Relaxed structures from a DFT study of the reaction GaCH3(g) → GaCH3* (adsorption of a growth species) on clean AlN(10-10)

They can include metastable forms and reference structures, such as a clean host or a free molecule. Learned potentials proposed many of the starting structures, and made any amorphous part.

A slab (Al48H16N48), relaxed in r2SCAN+rVV10 with the first 48 atoms held:
112
Lattice="12.4152 0 0 0 9.9456 0 0 0 25" pbc="T T F"
H 0 4.48 6
H 3.104 4.48 6
H 6.208 4.48 6
H 9.311 4.48 6
H 0 9.453 6
H 3.104 9.453 6
H 6.208 9.453 6
H 9.311 9.453 6
H 0 2.213 6.542
H 3.104 2.213 6.542
H 6.208 2.213 6.542
H 9.311 2.213 6.542
H 0 7.186 6.542
H 3.104 7.186 6.542
H 6.208 7.186 6.542
H 9.311 7.186 6.542
Al 0 0 7.501
Al 3.104 0 7.501
Al 6.208 0 7.501
Al 9.311 0 7.501
N 0 1.898 7.501
N 3.104 1.898 7.501
N 6.208 1.898 7.501
N 9.311 1.898 7.501
Al 0 4.973 7.501
Al 3.104 4.973 7.501
Al 6.208 4.973 7.501
Al 9.311 4.973 7.501
N 0 6.871 7.501
N 3.104 6.871 7.501
N 6.208 6.871 7.501
N 9.311 6.871 7.501
Al 1.552 2.486 8.397
Al 4.656 2.486 8.397
Al 7.76 2.486 8.397
Al 10.863 2.486 8.397
N 1.552 4.385 8.397
N 4.656 4.385 8.397
N 7.76 4.385 8.397
N 10.863 4.385 8.397
Al 1.552 7.459 8.397
Al 4.656 7.459 8.397
Al 7.76 7.459 8.397
Al 10.863 7.459 8.397
N 1.552 9.357 8.397
N 4.656 9.357 8.397
N 7.76 9.357 8.397
N 10.863 9.357 8.397
N 1.552 1.875 10.178
N 4.656 1.875 10.178
N 7.759 1.875 10.178
N 10.863 1.875 10.178
Al 1.552 4.937 10.197
Al 4.656 4.937 10.197
Al 7.759 4.937 10.197
Al 10.863 4.937 10.197
N 1.552 6.848 10.178
N 4.656 6.848 10.178
N 7.76 6.848 10.178
N 10.863 6.848 10.178
Al 1.552 9.91 10.197
Al 4.656 9.91 10.197
Al 7.76 9.91 10.197
Al 10.863 9.91 10.197
Al 0 2.481 11.046
Al 3.104 2.481 11.046
Al 6.208 2.481 11.046
Al 9.311 2.481 11.047
Al 0 7.454 11.046
Al 3.104 7.454 11.046
Al 6.208 7.454 11.046
Al 9.311 7.454 11.047
N 0 4.365 11.087
N 3.104 4.365 11.087
N 6.208 4.365 11.088
N 9.311 4.365 11.087
N 0 9.338 11.087
N 3.104 9.338 11.087
N 6.208 9.338 11.087
N 9.311 9.338 11.087
N 0 1.851 12.881
N 3.104 1.851 12.881
N 6.208 1.851 12.881
N 9.311 1.851 12.881
N 0 6.823 12.881
N 3.104 6.824 12.881
N 6.208 6.823 12.881
N 9.311 6.824 12.881
Al 0 4.923 12.959
Al 3.104 4.923 12.959
Al 6.207 4.923 12.959
Al 9.311 4.923 12.959
Al 0 9.896 12.959
Al 3.104 9.896 12.959
Al 6.208 9.896 12.959
Al 9.311 9.896 12.959
Al 1.552 2.591 13.525
Al 4.656 2.591 13.525
Al 7.759 2.591 13.525
Al 10.863 2.591 13.525
Al 1.552 7.564 13.525
Al 4.656 7.564 13.525
Al 7.759 7.564 13.525
Al 10.863 7.564 13.525
N 1.552 4.34 13.727
N 4.655 4.34 13.727
N 7.76 4.34 13.727
N 10.863 4.34 13.727
N 1.552 9.313 13.727
N 4.656 9.313 13.727
N 7.759 9.313 13.727
N 10.863 9.313 13.727

A slab (Al48CGaH19N48), relaxed in r2SCAN+rVV10 with the first 48 atoms held:
117
Lattice="12.4152 0 0 0 9.9456 0 0 0 25" pbc="T T F"
H 0 4.48 6
H 3.104 4.48 6
H 6.208 4.48 6
H 9.311 4.48 6
H 0 9.453 6
H 3.104 9.453 6
H 6.208 9.453 6
H 9.311 9.453 6
H 0 2.213 6.542
H 3.104 2.213 6.542
H 6.208 2.213 6.542
H 9.311 2.213 6.542
H 0 7.186 6.542
H 3.104 7.186 6.542
H 6.208 7.186 6.542
H 9.311 7.186 6.542
Al 0 0 7.501
Al 3.104 0 7.501
Al 6.208 0 7.501
Al 9.311 0 7.501
N 0 1.898 7.501
N 3.104 1.898 7.501
N 6.208 1.898 7.501
N 9.311 1.898 7.501
Al 0 4.973 7.501
Al 3.104 4.973 7.501
Al 6.208 4.973 7.501
Al 9.311 4.973 7.501
N 0 6.871 7.501
N 3.104 6.871 7.501
N 6.208 6.871 7.501
N 9.311 6.871 7.501
Al 1.552 2.486 8.397
Al 4.656 2.486 8.397
Al 7.76 2.486 8.397
Al 10.863 2.486 8.397
N 1.552 4.385 8.397
N 4.656 4.385 8.397
N 7.76 4.385 8.397
N 10.863 4.385 8.397
Al 1.552 7.459 8.397
Al 4.656 7.459 8.397
Al 7.76 7.459 8.397
Al 10.863 7.459 8.397
N 1.552 9.357 8.397
N 4.656 9.357 8.397
N 7.76 9.357 8.397
N 10.863 9.357 8.397
N 1.552 1.875 10.181
N 4.665 1.878 10.181
N 7.76 1.874 10.171
N 10.854 1.878 10.181
Al 1.552 4.935 10.197
Al 4.657 4.933 10.197
Al 7.759 4.935 10.195
Al 10.862 4.933 10.197
N 1.552 6.85 10.179
N 4.653 6.848 10.177
N 7.759 6.846 10.174
N 10.866 6.848 10.177
Al 1.552 9.912 10.201
Al 4.657 9.917 10.195
Al 7.76 9.92 10.185
Al 10.862 9.917 10.195
Al 3.109 2.479 11.049
Al 12.41 2.479 11.049
Al 6.208 7.439 11.039
Al 9.312 7.439 11.039
Al 0 7.455 11.045
Al 3.104 7.455 11.045
Al 6.228 2.492 11.07
Al 9.291 2.492 11.07
N 0 4.365 11.087
N 3.104 4.365 11.087
N 6.209 4.376 11.084
N 9.31 4.376 11.085
N 3.109 9.341 11.096
N 6.218 9.327 11.088
N 9.301 9.327 11.087
N 12.41 9.34 11.096
N 3.105 1.852 12.889
N 6.217 1.86 12.869
N 9.302 1.86 12.868
N 12.414 1.852 12.89
N 3.105 6.828 12.879
N 6.21 6.827 12.879
N 9.309 6.827 12.878
N 12.413 6.828 12.879
Al 6.181 9.925 12.905
Al 9.338 9.924 12.905
Al 3.108 4.923 12.957
Al 6.228 4.9 12.963
Al 9.291 4.9 12.963
Al 12.411 4.923 12.957
Al 3.105 9.9 12.972
Al 12.414 9.901 12.972
Al 1.552 2.599 13.527
Al 4.671 2.594 13.519
Al 10.848 2.594 13.519
Al 7.76 7.519 13.532
Al 1.552 7.561 13.525
Al 4.657 7.559 13.523
Al 10.862 7.559 13.523
N 1.552 4.349 13.725
N 4.658 4.345 13.722
N 7.76 4.334 13.742
N 10.861 4.345 13.722
N 1.552 9.309 13.737
N 4.673 9.312 13.739
N 10.846 9.312 13.739
Al 7.76 2.525 13.824
N 7.76 9.311 13.777
Ga 7.763 0.528 15.45
H 7.781 8.209 16.713
C 7.776 9.262 17.004
H 6.9 9.44 17.632
H 8.659 9.45 17.62

A slab (Al48CGaH19N48), relaxed in r2SCAN+rVV10 with the first 48 atoms held:
117
Lattice="12.4152 0 0 0 9.9456 0 0 0 25" pbc="T T F"
H 0 4.48 6
H 3.104 4.48 6
H 6.208 4.48 6
H 9.311 4.48 6
H 0 9.453 6
H 3.104 9.453 6
H 6.208 9.453 6
H 9.311 9.453 6
H 0 2.213 6.542
H 3.104 2.213 6.542
H 6.208 2.213 6.542
H 9.311 2.213 6.542
H 0 7.186 6.542
H 3.104 7.186 6.542
H 6.208 7.186 6.542
H 9.311 7.186 6.542
Al 0 0 7.501
Al 3.104 0 7.501
Al 6.208 0 7.501
Al 9.311 0 7.501
N 0 1.898 7.501
N 3.104 1.898 7.501
N 6.208 1.898 7.501
N 9.311 1.898 7.501
Al 0 4.973 7.501
Al 3.104 4.973 7.501
Al 6.208 4.973 7.501
Al 9.311 4.973 7.501
N 0 6.871 7.501
N 3.104 6.871 7.501
N 6.208 6.871 7.501
N 9.311 6.871 7.501
Al 1.552 2.486 8.397
Al 4.656 2.486 8.397
Al 7.76 2.486 8.397
Al 10.863 2.486 8.397
N 1.552 4.385 8.397
N 4.656 4.385 8.397
N 7.76 4.385 8.397
N 10.863 4.385 8.397
Al 1.552 7.459 8.397
Al 4.656 7.459 8.397
Al 7.76 7.459 8.397
Al 10.863 7.459 8.397
N 1.552 9.357 8.397
N 4.656 9.357 8.397
N 7.76 9.357 8.397
N 10.863 9.357 8.397
N 1.555 1.879 10.18
N 4.656 1.875 10.173
N 7.756 1.879 10.18
N 10.863 1.878 10.182
Al 1.549 4.936 10.193
Al 4.656 4.939 10.188
Al 7.762 4.936 10.193
Al 10.863 4.935 10.202
N 1.552 6.846 10.179
N 4.656 6.848 10.178
N 7.759 6.846 10.179
N 10.863 6.847 10.18
Al 1.552 9.915 10.196
Al 4.656 9.913 10.195
Al 7.76 9.915 10.196
Al 10.863 9.911 10.198
Al 0 7.454 11.048
Al 3.105 7.461 11.044
Al 6.207 7.461 11.044
Al 9.311 7.454 11.048
Al 0.004 2.48 11.051
Al 3.116 2.474 11.061
Al 6.195 2.474 11.061
Al 9.307 2.48 11.051
N 0.003 4.366 11.096
N 3.106 4.363 11.077
N 6.205 4.364 11.078
N 9.309 4.366 11.096
N 0 9.339 11.088
N 3.103 9.34 11.082
N 6.209 9.34 11.082
N 9.311 9.339 11.088
N 0.004 1.856 12.89
N 3.111 1.853 12.875
N 6.201 1.853 12.875
N 9.307 1.856 12.889
Al 3.09 4.929 12.906
Al 6.221 4.929 12.907
N 0.002 6.82 12.885
N 3.105 6.826 12.879
N 6.207 6.826 12.879
N 9.31 6.82 12.885
Al 0.005 4.92 12.971
Al 9.307 4.92 12.971
Al 0 9.899 12.96
Al 3.101 9.903 12.953
Al 6.21 9.903 12.953
Al 9.311 9.899 12.961
Al 1.568 2.58 13.537
Al 7.743 2.58 13.537
Al 10.863 2.59 13.531
Al 1.553 7.568 13.524
Al 4.656 7.572 13.533
Al 7.759 7.568 13.524
Al 10.863 7.564 13.526
Al 4.655 2.472 13.712
N 1.572 4.338 13.737
N 4.655 4.347 13.677
N 7.74 4.338 13.737
N 10.863 4.34 13.737
N 1.552 9.315 13.725
N 4.656 9.321 13.712
N 7.76 9.315 13.725
N 10.863 9.313 13.725
Ga 4.654 3.938 15.66
H 3.768 6.263 16.134
H 5.554 6.255 16.144
C 4.657 5.731 16.496
H 4.651 5.765 17.584

A slab (Al48CGaH19N48), relaxed in r2SCAN+rVV10 with the first 48 atoms held:
117
Lattice="12.4152 0 0 0 9.9456 0 0 0 25" pbc="T T F"
H 0 4.48 6
H 3.104 4.48 6
H 6.208 4.48 6
H 9.311 4.48 6
H 0 9.453 6
H 3.104 9.453 6
H 6.208 9.453 6
H 9.311 9.453 6
H 0 2.213 6.542
H 3.104 2.213 6.542
H 6.208 2.213 6.542
H 9.311 2.213 6.542
H 0 7.186 6.542
H 3.104 7.186 6.542
H 6.208 7.186 6.542
H 9.311 7.186 6.542
Al 0 0 7.501
Al 3.104 0 7.501
Al 6.208 0 7.501
Al 9.311 0 7.501
N 0 1.898 7.501
N 3.104 1.898 7.501
N 6.208 1.898 7.501
N 9.311 1.898 7.501
Al 0 4.973 7.501
Al 3.104 4.973 7.501
Al 6.208 4.973 7.501
Al 9.311 4.973 7.501
N 0 6.871 7.501
N 3.104 6.871 7.501
N 6.208 6.871 7.501
N 9.311 6.871 7.501
Al 1.552 2.486 8.397
Al 4.656 2.486 8.397
Al 7.76 2.486 8.397
Al 10.863 2.486 8.397
N 1.552 4.385 8.397
N 4.656 4.385 8.397
N 7.76 4.385 8.397
N 10.863 4.385 8.397
Al 1.552 7.459 8.397
Al 4.656 7.459 8.397
Al 7.76 7.459 8.397
Al 10.863 7.459 8.397
N 1.552 9.357 8.397
N 4.656 9.357 8.397
N 7.76 9.357 8.397
N 10.863 9.357 8.397
N 1.56 1.883 10.194
N 4.647 1.874 10.162
N 7.768 1.874 10.162
N 10.855 1.883 10.194
Al 1.556 4.931 10.21
Al 4.644 4.94 10.18
Al 7.771 4.94 10.18
Al 10.859 4.931 10.21
N 1.554 6.845 10.183
N 4.649 6.846 10.174
N 7.766 6.846 10.174
N 10.861 6.845 10.184
Al 1.553 9.915 10.2
Al 4.652 9.915 10.191
Al 7.763 9.915 10.191
Al 10.862 9.915 10.2
Al 6.208 2.469 11.016
N 6.208 4.363 11.033
Al 6.208 7.463 11.02
Al 0 2.481 11.061
Al 3.126 2.476 11.081
Al 9.289 2.476 11.081
N 0 4.366 11.104
N 3.119 4.365 11.114
N 9.296 4.364 11.114
Al 0 7.453 11.052
Al 3.104 7.457 11.052
Al 9.312 7.457 11.053
N 0 9.34 11.09
N 3.104 9.343 11.093
N 6.208 9.329 11.058
N 9.311 9.343 11.094
N 6.209 1.826 12.759
Al 6.207 4.95 12.812
N 6.207 6.832 12.847
N 0 1.858 12.901
N 3.144 1.871 12.932
N 9.271 1.871 12.933
N 0 6.821 12.892
N 3.114 6.815 12.895
N 9.301 6.814 12.895
Al 6.209 9.9 12.915
Al 0 4.919 12.981
Al 3.129 4.911 12.985
Al 9.287 4.911 12.984
Al 0 9.898 12.965
Al 3.109 9.911 12.968
Al 9.305 9.911 12.969
Al 1.567 2.587 13.547
Al 10.849 2.587 13.547
Al 1.557 7.562 13.531
Al 4.664 7.578 13.516
Al 7.751 7.576 13.518
Al 10.858 7.563 13.531
Al 4.754 2.504 13.666
Al 7.662 2.506 13.667
N 1.567 4.341 13.747
N 4.734 4.335 13.737
N 7.681 4.337 13.738
N 10.849 4.34 13.746
N 1.556 9.313 13.725
N 4.667 9.323 13.712
N 7.748 9.321 13.715
N 10.859 9.313 13.725
Ga 6.215 3.901 15.371
H 6.217 6.404 15.984
C 6.177 5.472 16.562
H 5.256 5.481 17.149
H 7.021 5.476 17.253
